Relaxed surfaces of ZrO2 (P42/nmc)

Miller indices refer to the conventional cell with roughly a = 3.6 Å, c = 5.2 Å. A slab's termination, or an adsorbate's site, needn't be the most stable one. Unless it was free, the lattice is the bulk crystal's, which may come from another functional.

A (102) slab (20 O and 10 Zr atoms), relaxed in r2SCAN+rVV10:
30
Lattice="3.5938 0 0 0 8.873 0 0 0 26.163" pbc="T T F"
O 0 8.832 7.373
Zr 1.797 0.399 8.22
O 1.797 2.456 8.28
Zr 0 3.086 9.511
O 0 5.362 9.542
O 0 1.057 9.654
O 1.797 7.972 9.925
O 1.797 3.737 10.422
Zr 1.797 5.98 10.464
Zr 0 0.117 11.429
O 0 2.505 11.691
O 0 6.953 11.694
O 1.797 0.685 12.254
O 1.797 5.239 12.413
Zr 1.797 3.14 12.549
Zr 0 6.081 13.614
O 0 3.982 13.75
O 0 8.537 13.909
O 1.797 2.268 14.469
O 1.797 6.716 14.472
Zr 1.797 0.231 14.733
Zr 0 3.242 15.699
O 0 5.485 15.741
O 0 1.249 16.238
O 1.797 8.164 16.509
O 1.797 3.859 16.621
Zr 1.797 6.135 16.652
O 0 6.765 17.883
Zr 0 8.823 17.943
O 1.797 0.389 18.79

A (101) slab (40 O and 20 Zr atoms), relaxed in r2SCAN+rVV10:
60
Lattice="3.5938 0 0 0 12.6464 0 0 0 28.6057" pbc="T T F"
O 1.545 3.043 7.471
O 2.047 9.366 7.471
O 3.456 0.242 7.753
O 0.137 6.566 7.753
Zr 1.647 1.212 8.357
Zr 1.945 7.535 8.357
Zr 0.196 4.309 8.468
Zr 3.396 10.632 8.468
O 1.923 5.139 9.041
O 1.669 11.462 9.041
O 3.457 2.426 9.291
O 0.135 8.749 9.291
O 1.679 0.986 10.431
O 1.914 7.309 10.431
O 0.102 4.548 10.718
O 3.49 10.871 10.718
Zr 0.028 2.247 11.344
Zr 1.9 5.435 11.311
Zr 3.565 8.571 11.344
Zr 1.692 11.758 11.311
O 1.824 3.11 11.931
O 1.768 9.433 11.931
O 3.505 0.359 12.205
O 0.087 6.682 12.205
O 1.89 5.243 13.393
O 1.703 11.566 13.393
O 0.02 2.5 13.69
O 3.572 8.823 13.69
Zr 3.576 0.19 14.289
Zr 1.813 3.366 14.27
Zr 0.016 6.513 14.289
Zr 1.779 9.69 14.27
O 1.775 1.056 14.868
O 1.817 7.379 14.868
O 0.093 4.637 15.166
O 3.5 10.96 15.166
O 1.884 3.197 16.354
O 1.709 9.52 16.354
O 3.565 0.446 16.627
O 0.027 6.769 16.627
Zr 1.768 1.308 17.214
Zr 0.103 4.444 17.248
Zr 1.825 7.632 17.214
Zr 3.489 10.767 17.248
O 1.899 5.331 17.841
O 1.693 11.654 17.841
O 0.117 2.57 18.128
O 3.476 8.893 18.128
O 1.932 1.13 19.267
O 1.661 7.453 19.267
O 0.127 4.74 19.517
O 3.466 11.064 19.517
Zr 1.993 5.57 20.09
Zr 1.599 11.894 20.09
Zr 0.149 2.344 20.202
Zr 3.444 8.667 20.202
O 1.933 3.314 20.806
O 1.659 9.637 20.806
O 0.25 0.513 21.087
O 3.342 6.837 21.087

A (001) slab (12 O and 6 Zr atoms), relaxed in r2SCAN+rVV10:
18
Lattice="3.5938 0 0 0 3.5938 0 0 0 30.0811" pbc="T T F"
O 1.797 0 7.522
Zr 1.797 1.797 8.462
O 0 1.797 9.396
O 1.797 0 10.136
Zr 0 0 11.107
O 0 1.797 12.103
O 1.797 0 12.728
Zr 1.797 1.797 13.732
O 0 1.797 14.742
O 1.797 0 15.339
Zr 0 0 16.349
O 0 1.797 17.353
O 1.797 0 17.978
Zr 1.797 1.797 18.974
O 0 1.797 19.945
O 1.797 0 20.685
Zr 0 0 21.619
O 0 1.797 22.559

A (201) slab (28 O and 14 Zr atoms), relaxed in r2SCAN+rVV10:
42
Lattice="3.5938 0 0 0 11.0084 0 0 0 27.0613" pbc="T T F"
O 1.797 3.629 7.671
Zr 0 4.903 8.337
O 1.797 6.072 8.388
O 0 0.937 8.482
Zr 1.797 1.995 8.938
O 1.797 8.795 9.135
O 0 3.346 9.531
Zr 0 10.056 9.781
O 1.797 0.06 10.107
O 0 5.853 10.219
Zr 1.797 7.129 10.267
O 1.797 2.399 10.967
O 0 8.312 10.963
Zr 0 3.813 11.592
O 0 10.764 11.811
O 1.797 4.73 11.956
Zr 1.797 0.758 12.215
O 1.797 7.229 12.545
O 0 2.15 12.789
Zr 0 8.585 13.132
O 1.797 9.676 13.317
O 0 4.602 13.744
Zr 1.797 5.693 13.929
O 1.797 1.12 14.273
O 0 7.05 14.516
Zr 0 2.512 14.846
O 0 9.549 15.105
O 1.797 3.515 15.251
Zr 1.797 10.466 15.469
O 0 0.871 16.094
O 1.797 5.967 16.099
Zr 0 7.15 16.794
O 1.797 8.425 16.843
O 0 3.21 16.954
Zr 1.797 4.222 17.28
O 1.797 10.932 17.53
O 0 5.484 17.926
Zr 0 1.275 18.123
O 1.797 2.332 18.579
O 0 8.207 18.673
Zr 1.797 9.376 18.724
O 0 10.649 19.39
